Relaxed structures from a DFT study of these cases:
- cleavage on the (100) plane of Pt2Si (I4/mmm)
- the (100) surface of Pt2Si (I4/mmm); cut between atomic planes 1.97 Å apart, with Pt and Si outermost on both sides

They can include metastable forms, forms that only their symmetry keeps from distorting, and reference structures, such as a clean host or a free molecule. Many lattices were held, and may come from another functional. Learned potentials proposed many of the starting structures, and made any amorphous part.

The crystal (Pt2Si), relaxed in r2SCAN with the lattice free:
{"group": "I4/mmm", "cell": {"a": 3.943, "c": 5.959}, "sites": [["Pt", "4d", 0, 0.5, 0.25], ["Si", "2a", 0, 0, 0]]}

A slab (16 Pt and 8 Si atoms), relaxed in r2SCAN with the first 6 atoms held:
24
Lattice="3.943 0 0 0 5.9588 0 0 0 26.3" pbc="T T F"
Pt 0 1.49 12.165
Si 1.972 2.98 12.165
Pt 0 4.469 12.165
Si 0 0 14.136
Pt 1.972 1.49 14.136
Pt 1.972 4.469 14.136
Si 0 5.954 6.176
Pt 1.972 1.367 6.297
Pt 1.972 4.582 6.298
Si 1.972 2.976 8.126
Pt 0 1.502 8.23
Pt 0 4.45 8.231
Pt 1.972 1.497 10.188
Pt 1.972 4.459 10.188
Si 0 5.958 10.172
Pt 0 1.483 16.113
Si 1.972 2.981 16.129
Pt 0 4.48 16.113
Pt 1.972 1.478 18.071
Pt 1.972 4.488 18.07
Si 0 0.004 18.174
Pt 0 1.613 20.004
Pt 0 4.357 20.003
Si 1.972 2.985 20.125

The crystal (Pt2Si), relaxed in PBEsol with the lattice free:
{"group": "I4/mmm", "cell": {"a": 3.93, "c": 5.944}, "sites": [["Pt", "4d", 0, 0.5, 0.25], ["Si", "2a", 0, 0, 0]]}

The crystal (Pt2Si), relaxed in RPBE with the lattice free:
{"group": "I4/mmm", "cell": {"a": 3.989, "c": 6.048}, "sites": [["Pt", "4d", 0, 0.5, 0.25], ["Si", "2a", 0, 0, 0]]}
